Relaxed surfaces of Sb8Se3 (R-3m)

Miller indices refer to the conventional cell with roughly a = 4.2 Å, c = 62.9 Å. A slab's termination, or an adsorbate's site, needn't be the most stable one. Unless it was free, the lattice is the bulk crystal's, which may come from another functional.

A (0001) slab (8 Sb and 3 Se atoms), relaxed in r2SCAN+D4 with the first 5 atoms held:
11
Lattice="4.2048 0 0 -2.1024 3.6414 0 0 0 32.8963" pbc="T T F"
Sb 0 0 12.728
Sb 2.102 1.214 15.203
Sb 0 2.428 16.763
Se 0 0 19.285
Sb 2.102 1.214 20.751
Sb 0 0 7.199
Sb 2.102 1.214 8.757
Sb 0 2.428 11.18
Se 0 2.428 22.498
Sb 0 0 24.334
Se 2.102 1.214 25.763

A (01-18) slab (64 Sb and 24 Se atoms), relaxed in r2SCAN+D4 with the first 30 atoms held:
88
Lattice="8.4095 0 0 0 23.2624 0 0 0 27.516" pbc="T T F"
Sb 2.102 13.066 11.806
Sb 6.307 13.066 11.806
Sb 0 10.31 11.876
Sb 4.205 10.31 11.876
Sb 2.102 8.392 12.331
Sb 6.307 8.392 12.331
Sb 0 5.636 12.401
Sb 4.205 5.636 12.401
Se 0 0.914 12.903
Se 4.205 0.914 12.903
Sb 2.102 3.712 12.853
Sb 6.307 3.712 12.853
Sb 2.102 22.337 13.394
Sb 6.307 22.337 13.394
Se 0 20.222 13.758
Se 4.205 20.222 13.758
Sb 2.102 18.107 14.122
Sb 6.307 18.107 14.122
Se 0 16.269 14.613
Se 4.205 16.269 14.613
Sb 2.102 13.47 14.663
Sb 6.307 13.47 14.663
Sb 0 11.546 15.115
Sb 4.205 11.546 15.115
Sb 2.102 8.79 15.185
Sb 6.307 8.79 15.185
Sb 0 6.872 15.64
Sb 4.205 6.872 15.64
Sb 2.102 4.116 15.71
Sb 6.307 4.116 15.71
Se 0 0.31 7.344
Sb 1.94 21.708 7.633
Sb 6.47 21.708 7.633
Se 0 19.902 7.88
Se 4.205 19.668 8.027
Sb 2.088 16.984 8.354
Sb 6.321 16.984 8.354
Sb 0 15.016 8.599
Sb 4.205 15.045 8.568
Sb 2.1 12.25 8.886
Sb 6.31 12.25 8.886
Sb 0 10.332 8.979
Sb 4.205 10.337 8.978
Sb 2.102 7.528 9.366
Sb 6.307 7.528 9.366
Sb 0 5.62 9.507
Sb 4.205 5.621 9.505
Se 2.15 2.669 9.874
Se 6.259 2.669 9.874
Sb 0 0.941 10.1
Sb 4.205 0.977 10.139
Se 2.05 21.914 10.491
Se 6.359 21.914 10.491
Sb 4.205 19.771 10.574
Se 2.106 17.859 10.881
Se 6.304 17.859 10.881
Sb 0 19.91 10.863
Sb 4.205 15.037 11.439
Sb 0 15.031 11.453
Sb 0 2.145 16.076
Sb 4.205 2.151 16.063
Se 2.099 22.585 16.635
Se 6.31 22.585 16.635
Sb 4.205 20.534 16.653
Sb 0 20.673 16.942
Se 2.155 18.531 17.025
Se 6.255 18.531 17.025
Sb 0 16.205 17.376
Sb 4.205 16.241 17.416
Se 2.054 14.513 17.642
Se 6.355 14.513 17.642
Sb 0 11.561 18.011
Sb 4.205 11.563 18.009
Sb 2.102 9.655 18.15
Sb 6.307 9.655 18.15
Sb 0 6.845 18.538
Sb 4.205 6.85 18.537
Sb 2.105 4.933 18.63
Sb 6.305 4.933 18.63
Sb 0 2.137 18.948
Sb 4.205 2.166 18.917
Sb 2.117 0.199 19.162
Sb 6.293 0.199 19.162
Se 0 20.776 19.489
Se 4.205 20.542 19.635
Sb 2.265 18.736 19.883
Sb 6.145 18.736 19.883
Se 4.205 16.872 20.172

A (0001) slab (8 Sb and 3 Se atoms), relaxed in r2SCAN+D4 with the first 5 atoms held:
11
Lattice="4.2048 0 0 -2.1024 3.6414 0 0 0 32.9432" pbc="T T F"
Sb 0 0 12.728
Se 2.102 1.214 15.25
Sb 0 2.428 16.716
Se 0 0 18.486
Sb 2.102 1.214 20.255
Sb 0 0 7.175
Sb 2.102 1.214 8.732
Sb 0 2.428 11.176
Se 0 2.428 21.713
Sb 0 0 24.29
Sb 2.102 1.214 25.855

A (0 1 -1 11) slab (64 Sb and 24 Se atoms), relaxed in r2SCAN+D4 with the first 22 atoms held:
88
Lattice="4.2048 0 0 0 50.0047 0 0 0 26.5948" pbc="T T F"
Se 2.102 9.588 13.297
Se 0 34.591 13.297
Sb 2.102 14.336 13.425
Sb 0 39.338 13.425
Sb 0 7.701 13.541
Sb 2.102 19.038 13.523
Sb 2.102 32.703 13.541
Sb 0 44.04 13.523
Se 2.102 5.556 13.622
Sb 0 12.369 13.618
Sb 2.102 23.746 13.626
Se 0 30.559 13.622
Sb 2.102 37.371 13.618
Sb 0 48.748 13.626
Sb 0 3.412 13.703
Sb 0 17.077 13.72
Sb 2.102 28.414 13.703
Sb 2.102 42.079 13.72
Sb 0 21.779 13.819
Sb 2.102 46.781 13.819
Se 2.102 1.524 13.946
Se 0 26.526 13.946
Se 2.102 11.678 7.063
Sb 0 43.721 7.326
Sb 2.102 18.84 7.38
Sb 2.102 32.762 7.401
Sb 2.102 37.262 7.434
Se 0 38.998 7.435
Sb 0 48.543 7.445
Se 0 34.882 7.498
Sb 2.102 1.359 7.628
Sb 0 16.926 7.55
Sb 0 21.681 7.567
Sb 2.102 23.597 7.562
Sb 2.102 28.295 7.641
Se 0 30.943 7.605
Sb 2.102 41.798 7.555
Sb 2.102 46.585 7.577
Sb 0 3.401 7.653
Se 2.102 5.821 7.708
Sb 0 26.332 7.711
Sb 0 8.274 7.855
Sb 0 13.195 8.24
Sb 2.102 9.947 9.017
Sb 0 35.009 10.131
Se 2.102 36.933 10.085
Se 0 3.58 10.245
Se 2.102 28.899 10.249
Se 2.102 32.908 10.177
Sb 0 44.214 10.204
Sb 2.102 5.622 10.262
Sb 2.102 19.28 10.292
Sb 0 48.963 10.295
Sb 2.102 0.934 10.415
Se 0 7.618 10.398
Se 0 11.893 10.357
Sb 2.102 14.655 10.372
Sb 0 21.242 10.43
Sb 0 30.779 10.376
Sb 0 39.563 10.412
Sb 2.102 46.168 10.403
Sb 0 16.64 10.46
Sb 2.102 23.982 10.521
Sb 2.102 41.526 10.457
Sb 0 25.968 10.556
Sb 2.102 10.04 15.968
Sb 0 35.064 16.106
Se 0 7.647 16.184
Se 2.102 32.547 16.245
Se 0 49.408 16.234
Se 0 3.385 16.336
Se 2.102 28.636 16.307
Sb 0 11.991 16.404
Sb 2.102 14.704 16.429
Sb 0 30.688 16.436
Sb 2.102 36.992 16.427
Sb 0 39.768 16.362
Sb 0 44.476 16.408
Sb 2.102 1.339 16.521
Sb 2.102 19.469 16.47
Sb 0 16.598 16.599
Se 2.102 24.492 16.615
Sb 0 26.205 16.604
Sb 2.102 41.661 16.616
Sb 0 21.389 16.684
Sb 2.102 46.412 16.653
Sb 2.102 5.844 16.975
Se 2.102 6.263 19.3

A (01-15) slab (24 Sb and 9 Se atoms), relaxed in r2SCAN+D4 with the first 13 atoms held:
33
Lattice="4.2048 0 0 2.1024 21.9927 0 0 0 24.458" pbc="T T F"
Sb 2.102 0.51 10.318
Sb 2.102 10.429 10.64
Se 2.102 19.743 10.789
Sb 4.205 8.595 11.376
Sb 4.205 17.999 11.551
Sb 2.102 5.881 11.86
Se 2.102 15.963 12.229
Sb 4.205 4.053 12.598
Sb 4.205 13.927 12.907
Sb 2.102 1.339 13.082
Se 2.102 12.183 13.669
Sb 2.102 21.498 13.818
Sb 4.205 9.424 14.14
Sb 4.205 12.017 7.412
Se 4.205 20.787 7.564
Sb 2.102 10.065 7.803
Sb 2.103 19.22 8.147
Sb 4.204 7.282 8.607
Sb 2.102 5.416 8.961
Se 4.205 16.959 9.17
Sb 2.103 14.951 9.439
Sb 4.205 2.346 9.729
Se 4.205 13.059 9.814
Se 4.205 18.868 14.643
Sb 2.102 7.588 14.729
Sb 2.102 16.976 15.019
Se 4.205 14.968 15.288
Sb 4.205 4.518 15.497
Sb 2.103 2.652 15.851
Sb 2.102 12.706 16.311
Sb 2.102 21.862 16.655
Se 4.205 11.14 16.894
Sb 4.205 19.91 17.046
